Relaxed surfaces of Zn3Se2S (Cmc21)

Miller indices refer to the conventional cell with roughly a = 11.8 Å, b = 6.8 Å, c = 6.4 Å. A slab's termination, or an adsorbate's site, needn't be the most stable one. Unless it was free, the lattice is the bulk crystal's, which may come from another functional.

A (100) slab (4 S, 8 Se and 12 Zn atoms), relaxed in r2SCAN+rVV10:
24
Lattice="6.4336 0 0 0 6.7826 0 0 0 23.6922" pbc="T T F"
Se 0.781 1.231 6.793
Se 3.998 5.552 6.793
Zn 3.01 0.812 7.474
Zn 6.227 5.971 7.474
Zn 6.399 2.312 8.802
Zn 3.182 4.47 8.802
S 4.037 2.282 8.913
S 0.82 4.501 8.913
Se 0.831 1.147 10.808
Zn 3.283 1.183 10.841
Zn 0.066 5.599 10.841
Se 4.048 5.636 10.808
Zn 0.066 2.208 12.851
Se 4.048 2.244 12.884
Se 0.831 4.538 12.884
Zn 3.283 4.574 12.851
S 0.82 1.109 14.78
S 4.037 5.673 14.78
Zn 3.182 1.079 14.89
Zn 6.399 5.704 14.89
Zn 6.227 2.579 16.218
Zn 3.01 4.203 16.218
Se 3.998 2.16 16.899
Se 0.781 4.622 16.899

A (110) slab (4 S, 8 Se and 12 Zn atoms), relaxed in r2SCAN+rVV10 with the first 8 atoms held:
24
Lattice="6.4336 0 0 0 6.7847 0 0 0 23.8017" pbc="T T F"
S 3.995 1.148 10.932
Zn 6.331 1.172 10.891
Se 0.782 5.681 10.957
Zn 3.223 5.737 10.954
Zn 3.223 2.228 12.845
Se 0.782 2.253 12.894
Se 3.999 4.54 12.934
Zn 0.006 4.565 12.984
Se 3.953 1.267 6.899
Se 0.723 5.541 6.853
Zn 6.181 0.8 7.546
Zn 2.954 5.993 7.465
Zn 0.044 4.479 8.924
S 0.779 2.244 9.011
Zn 3.143 2.188 8.994
Se 4.01 4.493 9.011
Se 4.004 1.1 14.871
S 0.778 5.647 14.907
Zn 0.039 1.097 14.952
Zn 3.134 5.596 14.992
Zn 6.11 4.199 16.317
Zn 2.953 2.662 16.372
S 3.97 4.593 16.885
Se 0.73 2.192 17.003

A (310) slab (8 S, 16 Se and 24 Zn atoms), relaxed in r2SCAN+rVV10:
48
Lattice="6.4336 0 0 0 11.749 0 0 0 25.4067" pbc="T T F"
Se 0.707 0.023 6.841
Se 0.69 7.831 6.806
S 0.741 3.895 6.944
Zn 2.882 7.828 7.548
Zn 2.893 0.081 7.619
Zn 2.835 3.845 7.633
Zn 0.007 2.008 8.042
Zn 0.129 5.822 8.037
Zn 0.134 9.794 8.124
S 4.037 1.98 8.191
Se 4.058 5.838 8.177
Se 4.053 9.81 8.21
Se 0.829 1.958 10.388
Zn 3.276 1.962 10.427
Se 0.828 5.897 10.418
S 0.825 9.77 10.394
Zn 3.271 5.936 10.52
Zn 3.161 9.735 10.516
Zn 6.393 7.906 11.488
Zn 0.073 11.676 11.491
Zn 0.077 3.917 11.628
Se 4.061 3.919 11.635
S 4.053 7.859 11.569
Se 4.061 11.729 11.594
Se 0.844 0.028 13.813
S 0.836 3.897 13.837
Se 0.844 7.838 13.772
Zn 3.294 7.839 13.779
Zn 3.29 0.08 13.915
Zn 3.177 3.851 13.919
Zn 6.378 2.022 14.89
Zn 0.054 5.82 14.886
S 4.042 1.986 15.013
Se 4.045 5.859 14.989
Zn 0.059 9.795 14.98
Se 4.045 9.798 15.019
Se 0.836 1.946 17.197
Se 0.842 5.918 17.23
S 0.82 9.776 17.216
Zn 3.35 1.962 17.283
Zn 3.346 5.935 17.37
Zn 3.223 9.748 17.364
Zn 6.052 7.911 17.773
Zn 6.109 11.675 17.788
Zn 6.099 3.929 17.859
S 3.958 7.862 18.462
Se 3.907 3.926 18.601
Se 3.924 11.734 18.566

A (010) slab (8 S, 16 Se and 24 Zn atoms), relaxed in r2SCAN+rVV10:
48
Lattice="6.4336 0 0 0 11.7527 0 0 0 25.395" pbc="T T F"
Se 3.925 3.935 6.837
Se 3.925 7.817 6.837
S 3.944 0 6.902
Zn 6.044 0 7.559
Zn 6.11 3.984 7.617
Zn 6.11 7.768 7.617
Zn 3.345 1.912 8.031
Zn 3.345 9.841 8.031
Zn 3.227 5.876 8.121
Se 0.842 1.958 8.173
S 0.813 5.876 8.224
Se 0.842 9.795 8.173
Se 4.045 1.94 10.413
S 4.043 5.876 10.356
Zn 6.382 5.876 10.423
Se 4.045 9.812 10.413
Zn 0.054 1.898 10.517
Zn 0.054 9.855 10.517
Zn 3.289 3.991 11.484
Zn 3.289 7.762 11.484
S 0.835 0 11.61
Zn 3.179 0 11.614
Se 0.844 3.939 11.588
Se 0.844 7.814 11.588
S 4.052 0 13.785
Zn 6.395 0 13.781
Se 4.061 3.939 13.807
Se 4.061 7.814 13.807
Zn 0.072 3.991 13.911
Zn 0.072 7.762 13.911
Zn 3.271 1.898 14.878
Zn 3.271 9.855 14.878
Se 0.828 1.94 14.982
S 0.826 5.876 15.039
Zn 3.166 5.876 14.972
Se 0.828 9.812 14.982
Se 4.059 1.958 17.222
S 4.03 5.876 17.171
Se 4.059 9.795 17.222
Zn 0.01 5.876 17.274
Zn 0.128 1.912 17.364
Zn 0.128 9.841 17.364
Zn 2.827 0 17.836
Zn 2.893 3.984 17.778
Zn 2.893 7.768 17.778
S 0.727 0 18.493
Se 0.708 3.935 18.558
Se 0.708 7.817 18.558
